Relaxed surfaces of SiCo5 (P63/mmc)

Miller indices refer to the conventional cell with roughly a = 5.0 Å, c = 12.0 Å. A slab's termination, or an adsorbate's site, needn't be the most stable one. Unless it was free, the lattice is the bulk crystal's, which may come from another functional.

A (0001) slab (20 Co and 4 Si atoms, net moment 33.2 μB), relaxed in r2SCAN:
24
Lattice="4.9278 0 0 -2.4639 4.2676 0 0 0 24.1613" pbc="T T F"
Si 2.464 1.423 6.96
Co 0 1.413 7.076
Co -1.24 3.561 7.076
Co 1.24 3.561 7.076
Co 0 2.845 9.049
Co 1.245 0.719 9.057
Co 3.683 0.719 9.057
Co 2.464 2.83 9.057
Co 0 1.425 11.049
Co -1.23 3.555 11.049
Co 1.23 3.555 11.049
Si 2.464 1.423 11.097
Co 1.234 0.713 13.113
Co 3.693 0.713 13.113
Si 0 2.845 13.064
Co 2.464 2.842 13.113
Co 0 1.438 15.104
Co 2.464 1.423 15.113
Co -1.219 3.549 15.104
Co 1.219 3.549 15.104
Co 1.224 0.707 17.085
Co 3.704 0.707 17.085
Co 2.464 2.854 17.085
Si 0 2.845 17.202

A (10-10) slab (60 Co and 12 Si atoms, net moment 97.4 μB), relaxed in r2SCAN:
72
Lattice="4.9278 0 0 0 12.0957 0 0 0 25.4334" pbc="T T F"
Co 0 9.072 6.989
Si 0 1.026 7.137
Si 0 5.022 7.137
Co 2.464 9.072 7.118
Co 2.464 0.999 7.155
Co 2.464 5.049 7.155
Co 1.214 3.024 7.668
Co 3.714 3.024 7.668
Co 1.211 7.061 7.665
Co 3.717 7.061 7.665
Co 1.211 11.082 7.665
Co 3.717 11.082 7.665
Co 1.184 9.072 9.111
Co 3.744 9.072 9.111
Co 1.225 1.017 9.212
Co 3.703 1.017 9.212
Co 1.225 5.031 9.212
Co 3.703 5.031 9.212
Co 2.464 3.024 9.84
Co 2.464 7.123 9.798
Co 2.464 11.021 9.798
Co 0 3.024 9.868
Si 0 7.01 9.918
Si 0 11.134 9.918
Co 0 1.043 11.328
Si 2.464 0.97 11.305
Co 0 5.004 11.328
Si 2.464 5.078 11.305
Co 0 9.072 11.275
Co 2.464 9.072 11.255
Co 1.261 3.024 12.006
Co 3.667 3.024 12.006
Co 1.247 7.071 11.986
Co 3.681 7.071 11.986
Co 1.247 11.072 11.986
Co 3.681 11.072 11.986
Co 1.247 1.024 13.447
Co 3.681 1.024 13.447
Co 1.247 5.024 13.447
Co 3.681 5.024 13.447
Co 1.261 9.072 13.428
Co 3.667 9.072 13.428
Si 2.464 7.018 14.128
Co 0 7.091 14.106
Co 0 11.052 14.106
Si 2.464 11.126 14.128
Co 0 3.024 14.158
Co 2.464 3.024 14.178
Si 0 0.962 15.515
Si 0 5.086 15.515
Co 2.464 1.075 15.635
Co 2.464 4.973 15.635
Co 0 9.072 15.566
Co 2.464 9.072 15.594
Co 1.225 7.065 16.221
Co 3.703 7.065 16.221
Co 1.225 11.078 16.221
Co 3.703 11.078 16.221
Co 1.184 3.024 16.322
Co 3.744 3.024 16.322
Co 1.211 1.013 17.769
Co 3.717 1.013 17.769
Co 1.211 5.034 17.769
Co 3.717 5.034 17.769
Co 1.214 9.072 17.766
Co 3.714 9.072 17.766
Co 2.464 3.024 18.316
Co 2.464 7.046 18.278
Si 0 7.074 18.297
Si 0 11.07 18.297
Co 2.464 11.097 18.278
Co 0 3.024 18.445

A (10-11) slab (60 Co and 12 Si atoms, net moment 97.6 μB), relaxed in r2SCAN:
72
Lattice="4.9278 0 0 2.4639 12.8265 0 0 0 25.4407" pbc="T T F"
Co 1.266 1.614 7.136
Co 3.66 1.615 7.136
Si 4.927 3.738 7.056
Co 2.463 3.783 7.087
Co 4.928 9.971 7.619
Si 2.463 10.002 7.715
Co 3.699 12.114 7.717
Co 6.156 12.115 7.716
Co 1.214 5.473 8.258
Co 3.713 5.473 8.258
Co 2.464 7.63 8.277
Co 4.928 7.642 8.282
Co 2.463 0.864 9.083
Co 4.927 0.929 9.103
Co 1.222 3.054 9.058
Co 3.705 3.054 9.058
Co 3.711 9.262 9.632
Co 6.144 9.261 9.632
Si 4.928 11.347 9.806
Co 2.464 11.44 9.759
Co 2.464 4.831 10.291
Co 3.716 6.919 10.279
Co 6.14 6.919 10.279
Si 4.928 4.717 10.372
Co 1.246 0.226 11.127
Co 3.68 0.226 11.128
Co 4.928 2.347 11.077
Si 2.464 2.386 11.061
Co 2.464 8.538 11.63
Si 4.927 8.609 11.689
Co 3.697 10.694 11.781
Co 6.16 10.694 11.781
Co 1.249 4.065 12.338
Co 3.679 4.066 12.338
Co 2.464 6.21 12.286
Co 4.928 6.221 12.297
Co 1.249 1.661 13.103
Co 3.679 1.662 13.103
Co 2.464 12.333 13.144
Co 4.928 12.343 13.155
Co 3.695 7.859 13.66
Co 6.16 7.86 13.659
Si 2.464 9.945 13.751
Co 4.928 10.015 13.811
Co 1.248 5.501 14.313
Co 3.682 5.501 14.313
Si 2.464 3.341 14.379
Co 4.928 3.38 14.364
Co 2.464 0.896 15.15
Si 4.928 1.01 15.069
Co 3.676 11.635 15.162
Co 6.179 11.634 15.162
Si 2.464 7.206 15.634
Co 4.928 7.113 15.681
Co 3.681 9.292 15.809
Co 6.176 9.292 15.808
Co 4.929 4.798 16.338
Co 1.223 2.673 16.383
Co 3.706 2.673 16.383
Co 2.465 4.863 16.358
Co 1.215 0.254 17.183
Co 3.714 0.254 17.182
Co 2.464 10.911 17.159
Co 4.928 10.924 17.163
Co 3.693 6.439 17.724
Co 6.163 6.439 17.725
Si 4.928 8.552 17.726
Co 2.464 8.582 17.822
Co 1.268 4.112 18.305
Co 3.662 4.113 18.305
Co 2.464 1.944 18.353
Si 4.928 1.989 18.385
